Relaxed structures from a DFT study of an O vacancy in a stack of amorphous Al2O3 between W(110) electrodes

They can include metastable forms and reference structures, such as a clean host or a free molecule. Learned potentials proposed many of the starting structures, and made any amorphous part.

A periodic cell (Al66O98W80), relaxed in HSE06:
244
Lattice="10.3903 0 0 -0.9665 10.9352 0 0.3801 0.9624 27.1778" pbc="T T T"
W 4.645 2.256 0.012
W 9.67 3.637 0.014
W 7.014 4.447 0.034
W 4.102 7.759 0.009
W 2.084 0.214 0.092
W 9.96 0.825 0.052
W 1.872 2.998 0.095
W 6.834 7.132 0.125
W 1.337 8.52 0.122
W 9.182 9.037 0.115
W 6.452 9.886 0.127
W 4.35 5.036 0.184
W 0.713 1.985 2.234
W 8.449 2.664 2.193
W 0.435 4.754 2.203
W 8.206 5.388 2.199
W 0.224 7.438 2.245
W 2.644 9.5 2.25
W 7.713 10.87 2.248
W 6.012 0.63 2.281
W 3.385 1.283 2.275
W 5.794 3.351 2.269
W 3.107 4.011 2.265
W 5.547 6.105 2.297
W 2.882 6.796 2.256
W 7.967 8.12 2.279
W 5.273 8.832 2.289
W -0.031 10.191 2.306
W 2.153 0.279 4.498
W 9.875 0.973 4.506
W 7.233 1.632 4.479
W 4.57 2.332 4.488
W 1.902 3.018 4.482
W 9.641 3.695 4.47
W 6.992 4.372 4.472
W 4.311 5.079 4.49
W 1.664 5.752 4.475
W 9.389 6.436 4.496
W 6.735 7.114 4.498
W 4.074 7.81 4.504
W 1.417 8.483 4.503
W 9.152 9.171 4.515
W 6.5 9.842 4.517
W 3.838 10.533 4.515
W 3.363 1.324 6.728
W 0.727 1.979 6.75
W 8.445 2.681 6.737
W 5.779 3.362 6.685
W 3.128 4.034 6.697
W 0.45 4.727 6.698
W 8.17 5.433 6.682
W 5.512 6.082 6.723
W 0.189 7.472 6.745
W 2.632 9.511 6.748
W 6.047 0.624 6.753
W 2.846 6.784 6.75
W 7.95 8.155 6.76
W 5.299 8.822 6.769
W -0.014 10.191 6.764
W 7.728 10.864 6.762
W 9.587 3.764 8.824
W 1.706 5.686 8.841
W 9.875 0.895 8.931
W 7.181 1.717 8.911
W 4.55 2.246 8.92
W 1.922 3.057 8.927
W 6.976 4.332 8.944
W 4.292 5.038 8.909
W 9.42 6.445 8.933
W 6.784 7.103 8.941
W 3.819 10.505 8.905
W 1.45 8.538 9.013
W 6.512 9.766 9.004
W 1.274 11.123 9.004
W 3.991 7.68 9.106
W 9.128 9.213 9.057
O 0.223 2.515 10.103
O 0.682 6.899 10.223
O 8.208 0.518 10.334
O 2.934 1.848 10.294
O 4.996 9.891 10.411
Al 5.238 6.572 11.147
Al 5.819 3.464 11.197
O 8.625 9.264 11.235
Al 8.239 4.866 11.297
Al 7.873 7.653 11.297
Al 2.082 7.203 11.399
Al 2 10.081 11.6
Al 5.178 11.31 11.586
Al 0.27 2.7 11.848
O 8.957 6.433 12.073
Al 8.072 10.714 12.122
Al 3.132 1.824 12.188
O 6.396 2.046 12.177
O 9.632 4.053 12.189
O 1.888 3.173 12.314
O 4.318 3.249 12.335
O 6.713 4.748 12.26
O 3.482 11.104 12.32
O 9.956 1.246 12.445
O 1.028 11.36 12.401
O 1.607 5.854 12.522
O 6.34 7.466 12.497
O 4.346 5.821 12.561
O 1.589 8.571 12.574
O 6.382 10.374 12.604
Al 2.977 4.587 12.843
Al -0.117 5.549 12.891
Al 5.966 8.926 13.503
Al 5.951 5.749 13.595
Al 0.791 0.507 13.72
Al 5.425 2.549 13.687
O 8.886 10.251 13.842
O 4.319 9.245 14.099
O 3.725 1.664 14.243
Al 0.973 8.53 14.28
Al 3.785 11.002 14.436
O 6.165 1.164 14.584
O 0.877 2.155 14.55
O 5.583 4.122 14.617
O 2.928 4.275 14.609
O 10.05 5.113 14.598
O 0.932 10.228 14.812
O 8.222 3.068 14.894
O 7.419 5.956 14.864
O 9.781 7.832 14.905
O 6.994 8.618 14.894
Al 9.955 3.344 14.983
O 2.188 7.691 15.243
Al 3.966 7.776 15.16
Al 8.62 9.208 15.22
Al 2.588 2.589 15.362
Al 9.153 6.279 15.726
Al 7.497 1.537 15.758
Al 7.075 4.266 15.768
Al 4.16 4.83 15.885
Al 6.34 7.21 15.91
O 3.396 10.58 16.204
O 9.226 1.23 16.383
Al 1.628 10.472 16.472
O 0.327 3.413 16.648
O 4.931 8.291 16.626
O 2.003 1.209 16.657
O 6.627 2.779 16.74
O 5.829 5.428 16.743
O 3.559 3.335 16.758
O 6.195 10.945 16.75
O 3.268 6.085 16.881
O 8.785 9.639 16.926
O 8.371 4.928 17.003
Al 1.735 7.185 16.997
Al 0.367 1.696 17.114
O 0.181 6.2 17.095
O 7.694 7.274 17.151
Al 4.819 9.975 17.199
O 1.301 8.972 17.318
Al 9.966 4.603 17.684
Al 7.753 11.026 17.745
Al 6.934 5.797 18.158
Al 8.49 8.48 18.307
Al 6.46 2.555 18.424
Al 3.412 3.075 18.477
O 10.37 0.873 18.649
Al 3.792 6.335 18.609
O 2.376 7.369 18.776
O 7.801 1.484 18.886
O 4.799 2.007 18.906
O 5.493 6.723 19.017
O 7.404 9.736 19.003
O 4.694 10.223 18.975
O 6.668 4.223 19.121
O 9.829 3.748 19.187
Al 1.436 8.866 19.177
O 1.846 10.715 19.151
O 1.942 2.557 19.315
O 3.537 4.678 19.264
O -0.323 8.3 19.306
O 7.969 6.983 19.613
Al 1.428 0.868 19.701
Al 3.589 11.353 19.776
Al 8.903 2.155 20.144
Al 6.294 10.45 20.237
Al 0.754 3.756 20.444
Al 6.337 7.283 20.444
Al 9.578 7.056 20.457
Al 6.514 4.144 20.882
O 0.103 5.555 20.922
Al 3.576 4.727 21.061
O 1.842 8.795 21.054
O 5.105 11.647 21.081
O 10.365 2.358 21.165
O 6.1 8.851 21.229
O 7.669 11.493 21.197
O 3.662 0.755 21.314
O 7.675 2.933 21.267
O 3.704 6.424 21.272
O 0.131 10.99 21.257
O 4.895 3.572 21.404
O 6.601 5.827 21.477
O 2.141 3.885 21.621
Al 1.649 10.362 21.903
Al 2.736 7.608 22.075
Al 4.743 1.897 22.156
O 9.469 7.508 22.171
Al 10.284 0.924 22.336
Al 7.401 1.355 22.357
Al -0.062 5.912 22.7
O 3.856 8.807 22.831
Al 7.16 6.075 23.126
Al 5.735 9.055 23.068
O 8.647 5.15 23.234
O 1.541 6.722 23.172
O 6.069 2.093 23.329
Al 2.066 3.252 23.31
O 6.382 10.688 23.421
O 1.162 1.691 23.491
O 8.907 1.905 23.492
O 7.178 7.849 23.475
Al 8.889 8.529 23.537
O 9.014 10.314 23.484
O 3.584 2.084 23.632
O 1.85 10.272 23.667
O 0.502 4.39 23.778
Al 9.2 3.652 24.103
O 3.046 4.577 24.081
O 5.754 5.72 24.093
Al 3.414 9.533 24.455
Al 7.738 11.098 24.515
Al 1.355 11.766 24.585
Al 1.783 5.699 24.683
Al 5.07 1.983 24.821
O 5.103 8.688 24.833
O 9.64 7.646 24.878
Al 4.535 4.734 25.081
O 3.994 11.128 25.084
Al 5.768 7.108 25.294
O 8.489 4.061 25.745
O 8.616 1.329 25.949
O 2.791 8.552 25.869
O 7.852 9.771 25.874
W 9.846 7.358 26.696
W 2.059 6.662 27.117
W 7.597 2.661 27.162
W 4.223 11.432 27.16

A periodic cell (Al66O98W80), relaxed in HSE06:
244
Lattice="10.3903 0 0 -0.9665 10.9352 0 0.3801 0.9624 27.1778" pbc="T T T"
W 9.978 0.808 0.044
W 4.66 2.244 0.005
W 9.684 3.623 0.009
W 7.032 4.435 0.026
W 4.118 7.749 0.005
W 2.102 0.202 0.09
W 1.887 2.984 0.089
W 6.851 7.116 0.117
W 1.352 8.508 0.119
W 9.195 9.024 0.108
W 6.468 9.872 0.122
W 4.366 5.021 0.18
W 0.73 1.969 2.228
W 8.469 2.647 2.187
W 0.454 4.738 2.197
W 8.224 5.373 2.191
W 2.9 6.781 2.247
W 0.24 7.423 2.238
W 2.662 9.485 2.245
W 7.731 10.854 2.242
W 6.03 0.613 2.274
W 3.402 1.266 2.27
W 5.813 3.333 2.263
W 3.125 3.993 2.258
W 5.566 6.087 2.29
W 7.987 8.103 2.271
W 5.293 8.814 2.282
W -0.013 10.175 2.301
W 2.173 0.259 4.492
W 9.897 0.953 4.503
W 7.251 1.612 4.472
W 4.59 2.309 4.481
W 1.921 2.998 4.476
W 9.657 3.678 4.462
W 7.016 4.35 4.46
W 4.331 5.061 4.48
W 1.681 5.734 4.463
W 9.41 6.42 4.494
W 6.757 7.096 4.491
W 4.095 7.793 4.492
W 1.439 8.464 4.5
W 9.175 9.153 4.512
W 6.519 9.824 4.511
W 3.857 10.513 4.512
W 3.381 1.294 6.731
W 0.748 1.953 6.741
W 8.463 2.661 6.723
W 5.795 3.337 6.665
W 3.147 4.005 6.681
W 0.473 4.711 6.692
W 8.193 5.424 6.68
W 5.547 6.055 6.693
W 2.873 6.762 6.737
W 2.648 9.494 6.742
W 6.065 0.603 6.755
W 0.215 7.455 6.752
W 7.972 8.142 6.757
W 5.324 8.802 6.755
W 0.012 10.163 6.771
W 7.744 10.851 6.755
W 9.611 3.75 8.794
W 1.732 5.651 8.829
W 9.896 0.881 8.929
W 7.201 1.706 8.905
W 4.561 2.213 8.925
W 1.928 3.031 8.926
W 6.994 4.303 8.918
W 4.302 5.001 8.884
W 9.463 6.447 8.938
W 6.796 7.09 8.95
W 3.846 10.466 8.932
W 4.071 7.66 8.961
W 9.152 9.191 9.026
W 6.536 9.767 9.022
W 1.298 11.092 9.013
W 1.524 8.477 9.051
O 0.212 2.513 10.103
O 8.27 0.555 10.337
O 2.927 1.844 10.31
O 0.803 6.846 10.264
O 5.06 9.985 10.453
Al 5.665 3.506 11.129
Al 5.286 6.42 11.133
Al 8.07 4.951 11.21
Al 7.801 7.714 11.283
O 8.577 9.297 11.251
Al 6.109 0.481 11.606
Al 2.182 7.053 11.565
Al 2.017 10.081 11.623
Al 0.125 2.768 11.833
O 8.776 6.454 12.114
Al 8.048 10.765 12.102
Al 3.035 1.888 12.186
O 6.305 2.184 12.196
O 9.415 4.074 12.17
O 6.331 5.051 12.16
O 3.741 6.124 12.184
O 1.752 3.197 12.318
O 4.192 3.364 12.352
O 3.48 11.131 12.377
O 1.015 11.362 12.409
O 9.926 1.286 12.471
O 6.237 7.535 12.545
O 1.346 5.841 12.643
O 1.659 8.554 12.59
O 6.364 10.494 12.64
Al 2.769 4.638 12.845
Al 10.048 5.548 12.943
Al 5.955 9.029 13.509
Al 0.767 0.532 13.714
Al 5.322 2.637 13.694
Al 6.033 5.939 13.718
O 8.871 10.272 13.839
O 4.312 9.286 14.116
O 3.661 1.724 14.236
Al 0.974 8.523 14.268
Al 3.739 11.051 14.402
O 6.092 1.244 14.584
O 0.839 2.166 14.584
O 5.561 4.211 14.615
O 2.88 4.322 14.613
O 9.948 5.093 14.651
O 0.916 10.226 14.807
O 8.165 3.096 14.905
O 7.432 6.012 14.897
O 9.773 7.841 14.914
O 6.978 8.655 14.905
Al 9.902 3.329 15.037
Al 3.954 7.811 15.134
Al 8.622 9.232 15.214
O 2.186 7.702 15.252
Al 2.535 2.623 15.373
Al 7.437 1.574 15.751
Al 7.048 4.298 15.798
Al 9.152 6.311 15.785
Al 4.131 4.855 15.876
Al 6.346 7.288 15.984
O 3.367 10.611 16.187
O 9.189 1.284 16.389
Al 1.604 10.483 16.462
O 4.918 8.316 16.611
O 1.981 1.219 16.667
O 0.318 3.427 16.676
O 5.833 5.492 16.747
O 6.164 10.973 16.729
O 6.581 2.817 16.754
O 3.537 3.36 16.751
O 3.274 6.109 16.887
O 8.777 9.684 16.92
O 8.353 4.949 17.041
Al 1.737 7.202 17.005
Al 0.347 1.704 17.127
O 0.179 6.213 17.117
O 7.729 7.309 17.16
Al 4.782 10.011 17.181
O 1.292 8.986 17.322
Al 9.956 4.616 17.708
Al 7.716 11.059 17.735
Al 6.942 5.813 18.186
Al 8.502 8.527 18.312
Al 6.438 2.574 18.438
Al 3.395 3.087 18.471
Al 3.788 6.348 18.627
O 10.342 0.893 18.664
O 2.371 7.384 18.779
O 7.78 1.498 18.878
O 4.778 2.02 18.906
O 5.492 6.748 19.018
O 7.383 9.756 18.989
O 4.669 10.236 18.958
O 6.649 4.239 19.133
O 9.809 3.755 19.204
Al 1.433 8.885 19.181
O 1.828 10.731 19.155
O 1.925 2.571 19.31
O 3.532 4.686 19.262
O -0.331 8.322 19.313
O 7.964 6.985 19.615
Al 1.41 0.884 19.712
Al 3.572 11.363 19.773
Al 8.902 2.152 20.136
Al 6.283 10.459 20.24
Al 0.747 3.762 20.45
Al 9.576 7.064 20.457
Al 6.333 7.29 20.454
Al 6.512 4.149 20.894
O 0.107 5.563 20.917
Al 3.572 4.73 21.061
O 1.844 8.804 21.052
O 5.094 11.651 21.074
O 10.367 2.352 21.16
O 6.096 8.861 21.226
O 7.659 11.494 21.186
O 3.652 0.765 21.315
O 7.673 2.933 21.262
O 3.701 6.433 21.25
O 0.123 10.989 21.259
O 4.891 3.577 21.408
O 6.598 5.832 21.482
O 2.139 3.886 21.619
Al 1.644 10.369 21.906
Al 2.739 7.614 22.069
Al 4.74 1.899 22.157
O 9.476 7.514 22.168
Al 10.283 0.926 22.342
Al 7.402 1.358 22.355
Al -0.057 5.919 22.699
O 3.86 8.806 22.829
Al 7.166 6.078 23.13
Al 5.739 9.055 23.071
O 8.653 5.15 23.228
O 1.55 6.723 23.165
O 6.07 2.094 23.325
Al 2.071 3.251 23.31
O 6.385 10.69 23.416
O 1.165 1.692 23.491
O 8.911 1.905 23.483
O 7.186 7.852 23.466
Al 8.896 8.529 23.54
O 9.017 10.314 23.48
O 3.586 2.083 23.632
O 1.851 10.271 23.668
O 0.508 4.391 23.77
Al 9.208 3.652 24.097
O 3.055 4.579 24.07
O 5.758 5.718 24.088
Al 3.418 9.528 24.454
Al 7.741 11.089 24.513
Al 1.355 11.764 24.59
Al 1.793 5.699 24.679
Al 5.074 1.977 24.821
O 5.111 8.682 24.828
O 9.654 7.636 24.869
Al 4.54 4.728 25.078
O 4.004 11.122 25.076
Al 5.771 7.1 25.295
O 8.502 4.051 25.738
O 8.628 1.317 25.941
O 2.804 8.541 25.865
O 7.865 9.756 25.864
W 9.863 7.342 26.691
W 2.076 6.647 27.112
W 7.61 2.646 27.155
W 4.24 11.42 27.154

A periodic cell (Al66O98W80), relaxed in HSE06:
244
Lattice="10.3903 0 0 -0.9665 10.9352 0 0.3801 0.9624 27.1778" pbc="T T T"
W 4.644 2.261 0.011
W 9.671 3.642 0.013
W 7.014 4.453 0.033
W 4.101 7.763 0.009
W 2.085 0.221 0.091
W 9.96 0.832 0.051
W 1.872 3.003 0.094
W 6.836 7.139 0.125
W 1.336 8.525 0.122
W 9.183 9.045 0.114
W 6.452 9.892 0.126
W 4.35 5.042 0.183
W 0.714 1.992 2.234
W 8.45 2.671 2.192
W 0.435 4.761 2.203
W 8.207 5.394 2.199
W 0.224 7.445 2.245
W 2.644 9.507 2.249
W 7.714 10.877 2.248
W 6.013 0.637 2.28
W 3.385 1.29 2.274
W 5.795 3.358 2.269
W 3.108 4.019 2.265
W 5.547 6.111 2.296
W 2.882 6.802 2.256
W 7.968 8.126 2.278
W 5.274 8.838 2.288
W -0.03 10.198 2.305
W 2.154 0.286 4.498
W 9.875 0.98 4.506
W 7.234 1.64 4.478
W 4.57 2.339 4.486
W 1.902 3.026 4.481
W 9.642 3.702 4.47
W 6.992 4.38 4.472
W 4.312 5.086 4.49
W 1.665 5.76 4.477
W 9.39 6.444 4.496
W 6.736 7.121 4.497
W 4.075 7.817 4.504
W 1.418 8.49 4.503
W 9.152 9.178 4.515
W 6.501 9.848 4.515
W 3.837 10.54 4.512
W 6.048 0.633 6.748
W 3.363 1.335 6.725
W 8.445 2.689 6.737
W 5.779 3.37 6.685
W 3.129 4.041 6.697
W 0.451 4.735 6.699
W 8.171 5.44 6.683
W 5.511 6.09 6.725
W 0.191 7.48 6.746
W 2.634 9.518 6.747
W 0.727 1.987 6.75
W 2.848 6.79 6.75
W 7.952 8.162 6.76
W 5.3 8.827 6.764
W -0.012 10.198 6.763
W 7.729 10.87 6.761
W 9.588 3.77 8.824
W 1.714 5.697 8.841
W 9.873 0.899 8.929
W 7.175 1.715 8.909
W 4.549 2.25 8.918
W 1.922 3.066 8.927
W 6.975 4.337 8.948
W 4.293 5.049 8.908
W 9.423 6.449 8.934
W 6.794 7.1 8.942
W 3.821 10.519 8.89
W 1.458 8.546 9.014
W 6.512 9.767 8.996
W 1.27 11.127 9.002
W 4.013 7.713 9.132
W 9.129 9.22 9.064
O 0.222 2.519 10.101
O 0.685 6.907 10.224
O 8.183 0.501 10.336
O 2.932 1.851 10.29
O 4.968 9.832 10.392
Al 5.261 6.535 11.143
Al 5.821 3.455 11.194
O 8.635 9.261 11.241
Al 8.243 4.863 11.297
Al 7.878 7.651 11.298
Al 2.081 7.201 11.403
Al 1.996 10.074 11.596
Al 5.175 11.294 11.557
Al 0.27 2.695 11.847
O 8.962 6.429 12.074
Al 8.066 10.707 12.122
Al 3.133 1.816 12.184
O 6.392 2.032 12.167
O 9.632 4.047 12.194
O 1.889 3.167 12.313
O 4.32 3.242 12.332
O 6.712 4.745 12.257
O 3.48 11.096 12.303
O 9.952 1.24 12.436
O 1.026 11.355 12.399
O 1.609 5.848 12.521
O 6.346 7.452 12.498
O 4.348 5.814 12.562
O 1.586 8.566 12.577
O 6.372 10.356 12.587
Al 2.979 4.58 12.84
Al -0.115 5.544 12.893
Al 5.961 8.913 13.497
Al 5.952 5.744 13.598
Al 0.787 0.503 13.716
Al 5.43 2.54 13.681
O 8.875 10.254 13.843
O 4.315 9.239 14.096
O 3.728 1.655 14.239
Al 0.97 8.526 14.281
Al 3.789 10.996 14.434
O 0.875 2.151 14.547
O 6.169 1.158 14.58
O 5.585 4.115 14.614
O 2.93 4.268 14.607
O 10.05 5.112 14.6
O 0.926 10.224 14.811
O 8.223 3.064 14.893
O 7.418 5.952 14.863
O 9.776 7.831 14.904
O 6.99 8.614 14.892
Al 9.955 3.342 14.981
O 2.185 7.688 15.243
Al 3.964 7.77 15.16
Al 8.615 9.206 15.219
Al 2.59 2.582 15.358
Al 9.15 6.277 15.727
Al 7.497 1.533 15.757
Al 7.074 4.261 15.767
Al 4.159 4.824 15.884
Al 6.337 7.206 15.909
O 3.395 10.575 16.202
O 9.225 1.226 16.382
Al 1.627 10.468 16.468
O 0.326 3.409 16.646
O 4.929 8.287 16.626
O 2.004 1.206 16.653
O 6.626 2.775 16.739
O 5.827 5.425 16.742
O 3.559 3.329 16.757
O 6.194 10.942 16.751
O 3.267 6.081 16.878
O 8.783 9.636 16.925
O 8.369 4.924 17.004
Al 1.733 7.182 16.997
Al 0.367 1.692 17.11
O 0.179 6.197 17.095
O 7.695 7.271 17.147
Al 4.818 9.972 17.2
O 1.299 8.97 17.318
Al 9.965 4.6 17.682
Al 7.753 11.024 17.746
Al 6.934 5.794 18.156
Al 8.489 8.477 18.305
Al 6.46 2.553 18.423
Al 3.412 3.073 18.477
O 10.372 0.869 18.646
Al 3.792 6.333 18.606
O 2.377 7.367 18.774
O 7.802 1.483 18.884
O 4.799 2.005 18.906
O 5.493 6.722 19.016
O 7.404 9.733 19.003
O 4.695 10.22 18.976
O 6.667 4.22 19.12
O 9.828 3.746 19.187
Al 1.436 8.865 19.176
O 1.847 10.713 19.151
O 1.941 2.555 19.315
O 3.536 4.677 19.263
O -0.324 8.298 19.305
O 7.968 6.981 19.611
Al 1.429 0.865 19.698
Al 3.592 11.352 19.778
Al 8.902 2.156 20.144
Al 6.294 10.449 20.237
Al 0.753 3.755 20.444
Al 6.336 7.282 20.443
Al 9.576 7.056 20.456
Al 6.512 4.144 20.881
O 0.101 5.554 20.921
Al 3.574 4.727 21.06
O 1.841 8.795 21.053
O 5.103 11.646 21.08
O 10.362 2.359 21.167
O 6.1 8.85 21.228
O 7.667 11.493 21.196
O 3.66 0.756 21.314
O 7.672 2.933 21.267
O 3.703 6.425 21.271
O 0.13 10.991 21.255
O 4.893 3.572 21.404
O 6.6 5.826 21.476
O 2.14 3.886 21.62
Al 1.648 10.362 21.902
Al 2.736 7.609 22.075
Al 4.74 1.898 22.157
O 9.467 7.508 22.169
Al 10.283 0.925 22.335
Al 7.4 1.356 22.356
Al -0.063 5.912 22.698
O 3.855 8.809 22.831
Al 7.159 6.076 23.125
Al 5.734 9.056 23.068
O 8.646 5.151 23.234
O 1.539 6.723 23.171
O 6.068 2.094 23.328
Al 2.064 3.254 23.311
O 6.381 10.689 23.419
O 1.161 1.692 23.491
O 8.905 1.907 23.492
O 7.177 7.849 23.477
Al 8.888 8.531 23.535
O 9.013 10.315 23.482
O 3.583 2.086 23.632
O 1.849 10.273 23.667
O 0.501 4.391 23.777
Al 9.199 3.654 24.103
O 3.045 4.581 24.081
O 5.754 5.722 24.092
Al 3.414 9.535 24.454
Al 7.737 11.102 24.514
Al 1.355 11.768 24.584
Al 1.782 5.703 24.683
Al 5.069 1.986 24.821
O 5.103 8.691 24.832
O 9.639 7.652 24.878
Al 4.534 4.738 25.08
O 3.993 11.131 25.084
Al 5.771 7.111 25.292
O 8.489 4.066 25.746
O 8.617 1.334 25.949
O 2.791 8.557 25.869
O 7.85 9.776 25.873
W 9.845 7.365 26.696
W 2.059 6.668 27.115
W 7.597 2.666 27.162
W 4.222 11.436 27.161
